Relaxed surfaces of ScGeNi4 (F-43m)

Miller indices refer to the conventional cell with roughly a = 6.7 Å. A slab's termination, or an adsorbate's site, needn't be the most stable one. Unless it was free, the lattice is the bulk crystal's, which may come from another functional.

A (111) slab (4 Ge, 16 Ni and 4 Sc atoms), relaxed in r2SCAN with the first 8 atoms held:
24
Lattice="4.7435 0 0 -2.3718 4.108 0 0 0 28.9413" pbc="T T F"
Ni 2.372 1.369 11.803
Sc 0 2.739 12.291
Ni 1.182 0.683 13.745
Ni 3.561 0.683 13.745
Ni 2.372 2.743 13.745
Ge 0 2.739 15.196
Ni 0 0 15.676
Sc 2.372 1.369 16.164
Ge 2.372 1.369 7.796
Ni 0 2.739 7.868
Sc 0 0 8.517
Ni -1.181 2.057 9.885
Ni 1.181 2.057 9.885
Ni 0 4.102 9.885
Ge 0 0 11.419
Ni 0 1.376 17.609
Ni -1.181 3.42 17.609
Ni 1.181 3.42 17.609
Ge 2.372 1.369 19.061
Ni 0 2.739 19.515
Sc 0 0 20.057
Ni 2.372 0.02 21.354
Ni 1.203 2.044 21.354
Ni 3.54 2.044 21.354

A (111) slab (8 Ge, 32 Ni and 8 Sc atoms), relaxed in r2SCAN with the first 22 atoms held:
48
Lattice="4.7435 0 0 0 8.216 0 0 0 30.3922" pbc="T T F"
Ni 2.372 1.369 11.803
Ni 0 5.477 11.803
Sc 0 2.739 12.291
Sc 2.372 6.847 12.291
Ni 1.182 0.683 13.745
Ni 3.561 0.683 13.745
Ni 2.372 2.743 13.745
Ni 1.19 4.791 13.745
Ni 3.554 4.791 13.745
Ni 0 6.851 13.745
Ge 0 2.739 15.196
Ge 2.372 6.847 15.196
Ni 0 0 15.676
Ni 2.372 4.108 15.676
Sc 2.372 1.369 16.164
Sc 0 5.477 16.164
Ni 0 1.374 17.618
Ni 1.182 3.421 17.618
Ni 3.561 3.421 17.618
Ni 2.372 5.482 17.618
Ni 1.19 7.529 17.618
Ni 3.554 7.529 17.618
Ge 2.372 1.295 7.731
Ni 0 2.317 7.871
Ni 2.372 7.08 7.953
Sc 2.372 4.013 8.524
Sc 0 8.002 8.565
Ni 0 3.971 9.85
Ni 1.207 5.988 9.83
Ni 3.536 5.988 9.83
Ni 1.187 1.923 9.865
Ni 3.557 1.923 9.865
Ni 2.372 8.068 10.01
Ge 2.372 4.104 11.396
Ge 0 0.041 11.46
Ge 2.372 1.272 19.024
Ge 0 5.199 19.059
Ni 0 2.626 19.562
Ni 2.372 7.003 19.618
Sc 0 8.029 19.835
Sc 2.372 3.886 20.149
Ni 1.195 1.58 21.34
Ni 3.549 1.58 21.34
Ni 1.136 5.924 21.293
Ni 3.608 5.924 21.293
Ni 0 3.821 21.483
Ni 2.372 7.818 22.007
Ge 0 7.952 22.582

A (110) slab (5 Ge, 20 Ni and 5 Sc atoms), relaxed in r2SCAN with the first 12 atoms held:
30
Lattice="4.7435 0 0 0 6.7083 0 0 0 25.5766" pbc="T T F"
Sc 0 0 11.011
Ge 2.372 1.677 11.011
Ni 1.182 4.19 11.011
Ni 3.561 4.19 11.011
Ni 0 2.518 12.194
Ni 2.372 5.872 12.201
Ni 1.19 0.836 13.383
Ni 3.554 0.836 13.383
Sc 2.372 3.354 13.383
Ge 0 5.031 13.383
Ni 0 2.518 14.573
Ni 2.372 5.872 14.565
Ni 2.372 5.751 7.547
Ni 0 3.135 7.671
Ge 0 5.529 7.854
Ni 1.17 0.902 8.56
Ni 3.574 0.902 8.56
Sc 2.372 3.494 8.741
Ni 0 2.484 9.866
Ni 2.372 6.02 9.866
Sc 0 0.03 15.617
Ge 2.372 1.703 15.687
Ni 1.188 4.174 15.71
Ni 3.555 4.174 15.71
Ni 0 2.677 17.103
Ni 2.372 5.618 17.159
Ni 1.182 0.794 17.774
Ni 3.561 0.794 17.774
Ge 0 5.067 17.831
Sc 2.372 3.265 18.044

A (100) slab (10 Ge, 40 Ni and 10 Sc atoms), relaxed in r2SCAN with the first 26 atoms held:
60
Lattice="6.7083 0 0 0 6.7083 0 0 0 31.6708" pbc="T T F"
Ge 5.031 1.677 12.481
Ge 1.677 5.031 12.481
Ni 2.518 0.836 13.322
Ni 0.836 2.518 13.322
Ni 5.872 4.19 13.322
Ni 4.19 5.872 13.322
Sc 0 0 14.158
Sc 3.354 3.354 14.158
Ni 4.19 0.836 14.994
Ni 5.872 2.518 14.994
Ni 0.836 4.19 14.994
Ni 2.518 5.872 14.994
Ge 1.677 1.677 15.835
Ge 5.031 5.031 15.835
Ni 5.872 0.836 16.677
Ni 4.19 2.518 16.677
Ni 2.518 4.19 16.677
Ni 0.836 5.872 16.677
Sc 3.354 0 17.513
Sc 0 3.354 17.513
Ni 0.836 0.836 18.348
Ni 2.518 2.518 18.348
Ni 4.19 4.19 18.348
Ni 5.872 5.872 18.348
Ge 5.031 1.677 19.19
Ge 1.677 5.031 19.19
Sc 0 0 7.742
Ni 4.358 0.525 8.403
Ni 6.183 2.351 8.402
Ni 0.525 4.358 8.402
Ni 2.351 6.183 8.403
Ge 1.896 1.896 8.976
Ge 4.813 4.812 8.976
Ni 4.189 2.521 9.658
Ni 2.52 4.187 9.658
Ni 5.826 0.884 10.185
Ni 0.883 5.824 10.185
Sc 3.354 0 10.835
Sc 0 3.354 10.836
Ni 2.52 2.518 11.496
Ni 4.188 4.19 11.496
Ni 0.833 0.832 11.714
Ni 5.875 5.877 11.714
Ni 0.833 2.522 19.957
Ni 5.875 4.186 19.957
Ni 2.52 0.836 20.175
Ni 4.188 5.873 20.175
Sc 0 0 20.835
Sc 3.354 3.354 20.836
Ni 5.826 2.47 21.486
Ni 0.883 4.238 21.486
Ni 4.189 0.833 22.013
Ni 2.52 5.876 22.013
Ge 1.896 1.458 22.694
Ge 4.813 5.25 22.694
Ni 6.183 1.003 23.269
Ni 4.358 2.829 23.268
Ni 2.351 3.88 23.268
Ni 0.525 5.705 23.269
Sc 0 3.354 23.929

A (311) slab (6 Ge, 24 Ni and 6 Sc atoms), relaxed in r2SCAN with the first 12 atoms held:
36
Lattice="4.7435 0 0 -2.3718 7.8662 0 0 0 26.2766" pbc="T T F"
Sc 2.372 0.715 11.495
Ni 2.372 7.149 11.744
Ni 1.182 3.217 11.75
Ni 3.561 3.217 11.75
Ge 0 5.721 12.001
Ni 0 1.435 12.759
Sc 2.372 5.006 13.518
Ni 0 3.573 13.767
Ni -1.182 7.508 13.773
Ni 1.182 7.508 13.773
Ge 2.372 2.145 14.024
Ni 0 5.725 14.781
Sc 2.372 7.86 7.554
Ni 1.153 2.734 7.759
Ni 3.591 2.734 7.759
Ni 0 5.976 7.765
Ge 2.372 4.968 8.021
Ni 2.372 0.761 8.473
Sc 0 4.283 9.586
Ni 2.372 2.781 9.736
Ni -1.188 6.894 9.652
Ni 1.188 6.894 9.652
Ge 0 1.414 9.996
Ni 2.372 5.04 10.678
Sc 0 1.402 15.495
Ge 2.372 6.348 15.85
Ni -1.183 4.024 15.871
Ni 1.183 4.024 15.871
Ni 0 7.78 15.911
Ni 2.372 2.157 16.514
Sc 0 5.768 17.592
Ni 1.161 0.705 17.857
Ni 3.583 0.705 17.857
Ge 0 2.919 17.922
Ni 2.372 4.119 17.952
Ni 2.372 6.524 18.112

A (211) slab (8 Ge, 32 Ni and 8 Sc atoms), relaxed in r2SCAN with the first 18 atoms held:
48
Lattice="4.7435 0 0 0 11.6192 0 0 0 25.1679" pbc="T T F"
Sc 0 0 10.871
Ni 0 4.362 10.871
Ge 0 8.714 10.871
Ni 2.372 10.165 10.867
Ni 1.19 2.419 11.558
Ni 3.554 2.419 11.558
Ni 2.372 0.489 12.241
Ge 2.372 4.841 12.241
Ni 0 6.292 12.236
Sc 2.372 7.746 12.241
Ni 1.182 10.165 12.927
Ni 3.561 10.165 12.927
Ge 0 0.968 13.61
Ni 2.372 2.419 13.606
Sc 0 3.873 13.61
Ni 0 8.235 13.61
Ni 1.19 6.292 14.297
Ni 3.554 6.292 14.297
Ni 1.206 2.775 7.548
Ni 3.537 2.775 7.548
Ge 2.372 0.615 7.995
Ni 0 0.661 8.045
Ni 2.372 5.68 8.121
Ge 0 4.814 8.213
Sc 0 7.747 8.274
Ni 1.169 10.294 8.812
Ni 3.575 10.294 8.812
Ni 2.372 8.268 9.392
Ni 0 2.421 9.533
Sc 2.372 3.7 9.641
Ni 1.186 6.317 10.14
Ni 3.557 6.317 10.14
Ge 2.372 8.692 14.776
Sc 2.372 0.009 14.925
Ni 2.372 4.321 14.915
Ni 0 10.439 15.03
Ni 1.175 2.339 15.633
Ni 3.568 2.339 15.633
Sc 0 7.888 16.26
Ge 0 5.037 16.382
Ni 2.372 6.168 16.407
Ni 0 0.693 16.853
Ni 2.372 8.368 17.053
Ni 1.221 10.375 17.057
Ni 3.522 10.375 17.057
Sc 2.372 3.923 17.517
Ge 2.372 1.021 17.567
Ni 0 2.942 17.595

A (210) slab (7 Ge, 28 Ni and 7 Sc atoms), relaxed in r2SCAN with the first 15 atoms held:
42
Lattice="6.7083 0 0 -3.3542 7.5002 0 0 0 25.0287" pbc="T T F"
Ni 0.836 3.374 10.822
Ni 2.518 7.122 10.826
Sc 0 6 11.2
Ni 4.19 1.126 11.579
Ni 2.518 4.879 11.574
Ge -1.677 3.75 11.95
Ni 2.518 2.622 12.326
Ni -2.518 6.374 12.322
Sc 0 1.5 12.7
Ni 2.518 0.379 13.074
Ni 0.836 4.126 13.079
Ge 1.677 6.75 13.45
Ni 4.19 1.874 13.822
Ni -0.836 5.622 13.826
Sc 3.354 4.5 14.2
Ni 2.982 1.493 7.729
Ge 5.218 2.43 7.776
Ni 3.783 4.497 8.052
Sc 3.283 7.416 8.255
Ni 0.95 2.341 8.58
Ni -0.999 6.721 8.694
Ni -0.639 4.277 9.049
Ge 1.618 5.147 9.008
Ni 4.323 0.296 9.179
Sc 3.312 2.903 9.836
Ni -0.855 1.946 10.089
Ni -2.432 5.508 10.119
Ge 1.519 0.68 10.48
Ni -0.87 3.382 14.492
Ni -2.566 7.108 14.596
Ge 1.552 2.299 14.826
Ni 0.858 4.738 15.312
Ni 5.93 1.201 15.406
Sc 3.325 0.058 15.64
Ni 2.334 6.426 15.961
Ni 4.172 2.855 16.107
Ge -1.939 5.311 16.637
Ni 0.894 0.124 16.86
Ni 2.53 4.329 16.925
Ni 2.185 2.005 17.018
Sc -0.151 3.042 17.086
Ni 0.326 5.617 17.341
